Relaxed structures from a DFT study of F on O's site next to F on O's site in HfO2 (Pca21)

They can include metastable forms and reference structures, such as a clean host or a free molecule. Learned potentials proposed many of the starting structures, and made any amorphous part.

A periodic cell (F2Hf48O94), relaxed in r2SCAN:
144
Lattice="-5.2462 -10.0603 5.0588 -5.2462 5.0301 -10.1176 5.2462 -5.0301 -10.1176" pbc="T T T"
Hf -0.142 -1.141 -17.849
F -0.74 -3.128 -16.742
O -1.417 -0.008 -16.454
O -3.172 -2.884 -15.787
Hf -2.481 -6.181 -15.231
Hf -2.546 -1.118 -15.056
Hf 0.257 -3.849 -15.042
F -0.45 -1.795 -14.94
O -1.253 -4.792 -13.977
O -3.865 -5.218 -13.902
O -3.899 -0.177 -13.891
O -1.289 0.291 -13.894
O -4.539 -7.885 -13.372
O -1.92 -7.171 -13.316
O -4.573 -2.859 -13.344
O 0.705 -2.945 -13.157
O -2.047 -2.078 -13.155
Hf -5.421 -6.206 -12.653
Hf -0.203 -1.171 -12.662
Hf -2.785 -8.863 -12.646
Hf -0.189 -6.204 -12.648
Hf -2.826 -3.863 -12.623
Hf 2.494 -3.848 -12.598
Hf -2.801 1.201 -12.638
O -4.055 -10.277 -11.419
O -1.404 -9.85 -11.378
O -4.042 -5.236 -11.369
O 1.224 -5.236 -11.379
O -1.407 -4.835 -11.402
O 3.874 -4.831 -11.376
O -4.032 -0.199 -11.377
O -1.394 0.204 -11.378
O -5.967 -7.258 -10.855
O -3.312 2.17 -10.865
O -3.326 -7.914 -10.812
O -0.685 -7.186 -10.806
O -3.326 -2.895 -10.767
O 1.974 -2.897 -10.754
O -5.949 -2.171 -10.826
O -0.672 -2.142 -10.778
Hf -2.436 -11.206 -10.124
Hf -5.081 -8.923 -10.12
Hf 0.2 -8.875 -10.083
Hf -2.451 -6.206 -10.117
Hf 2.789 -6.206 -10.139
Hf -5.087 -3.858 -10.094
Hf 0.181 -3.855 -10.119
Hf -2.453 -1.174 -10.125
Hf -5.066 1.17 -10.12
O -3.84 -10.253 -8.858
O -1.206 -9.863 -8.851
O -6.462 -4.862 -8.858
O -1.216 -4.837 -8.864
O 4.048 -4.796 -8.868
O -1.226 0.206 -8.851
O -3.838 -5.244 -8.846
O 1.413 -5.223 -8.843
O -3.834 -0.188 -8.844
O -6.431 0.217 -8.769
O -4.426 2.267 -8.468
O 3.331 -7.162 -8.401
O -1.927 -12.212 -8.293
O -4.553 -7.904 -8.304
O -7.184 -7.163 -8.279
O -1.915 -7.2 -8.293
O -4.575 -2.902 -8.257
O 0.699 -2.884 -8.262
O -7.154 -2.21 -8.34
O -1.935 -2.158 -8.286
O 0.734 -7.91 -8.24
Hf -0.151 -11.212 -7.59
Hf -2.795 -8.892 -7.587
Hf -5.41 -6.209 -7.584
Hf -0.16 -6.21 -7.596
Hf -8.037 -3.875 -7.607
Hf -2.801 -3.86 -7.596
Hf 2.459 -3.873 -7.576
Hf -0.18 -1.174 -7.601
Hf -2.807 1.18 -7.6
Hf 2.561 -8.9 -7.521
Hf -5.446 -1.186 -7.532
O -4.028 -10.27 -6.335
O 1.22 -10.213 -6.309
O -1.401 -9.853 -6.324
O -9.265 -5.231 -6.337
O -4.025 -5.228 -6.315
O 1.202 -5.238 -6.3
O -6.647 -4.827 -6.32
O -1.413 -4.834 -6.323
O -4.08 -0.156 -6.304
O -1.429 0.201 -6.325
O -0.687 -12.2 -5.775
O -3.316 -7.9 -5.771
O -5.938 -7.192 -5.761
O -0.667 -7.183 -5.751
O -8.569 -2.86 -5.81
O -3.329 -2.857 -5.772
O 1.938 -2.907 -5.751
O -0.7 -2.151 -5.769
O -3.361 2.212 -5.769
O -5.949 -2.139 -5.717
Hf 0.191 -13.891 -5.091
Hf -2.453 -11.225 -5.057
Hf -5.078 -8.898 -5.064
Hf -7.694 -6.213 -5.059
Hf -2.455 -6.202 -5.057
Hf -5.079 -3.858 -5.057
Hf 0.139 -3.851 -5.066
Hf -2.454 -1.177 -5.063
Hf 0.17 -8.886 -5.043
O -3.848 -10.259 -3.799
O -1.224 -9.859 -3.799
O -9.084 -5.191 -3.822
O -3.845 -5.222 -3.789
O -6.466 -4.825 -3.79
O -1.236 -4.827 -3.781
O -3.833 -0.185 -3.79
O -1.218 0.197 -3.795
O 0.694 -2.855 -3.263
O -1.931 -2.16 -3.251
O -1.932 -12.222 -3.226
O -4.547 -7.897 -3.239
O -7.148 -7.187 -3.233
O -1.938 -7.193 -3.235
O -4.544 -2.857 -3.237
Hf -2.804 -8.892 -2.527
Hf -5.412 -6.196 -2.526
Hf -0.201 -6.204 -2.507
Hf -2.8 -3.854 -2.521
Hf -0.165 -1.173 -2.54
O -4.039 -10.263 -1.27
O -1.414 -9.885 -1.261
O -4.035 -5.221 -1.248
O -1.42 -4.841 -1.231
O -0.699 -2.175 -0.752
O -3.331 -7.892 -0.717
O -5.955 -7.193 -0.706
O -3.327 -2.862 -0.72
Hf -2.456 -11.248 -0.001
Hf -5.085 -8.889 -0.004
Hf -2.461 -6.214 0.023
O -3.843 -10.251 1.246
O -3.807 -5.222 1.288
O -4.551 -7.892 1.812
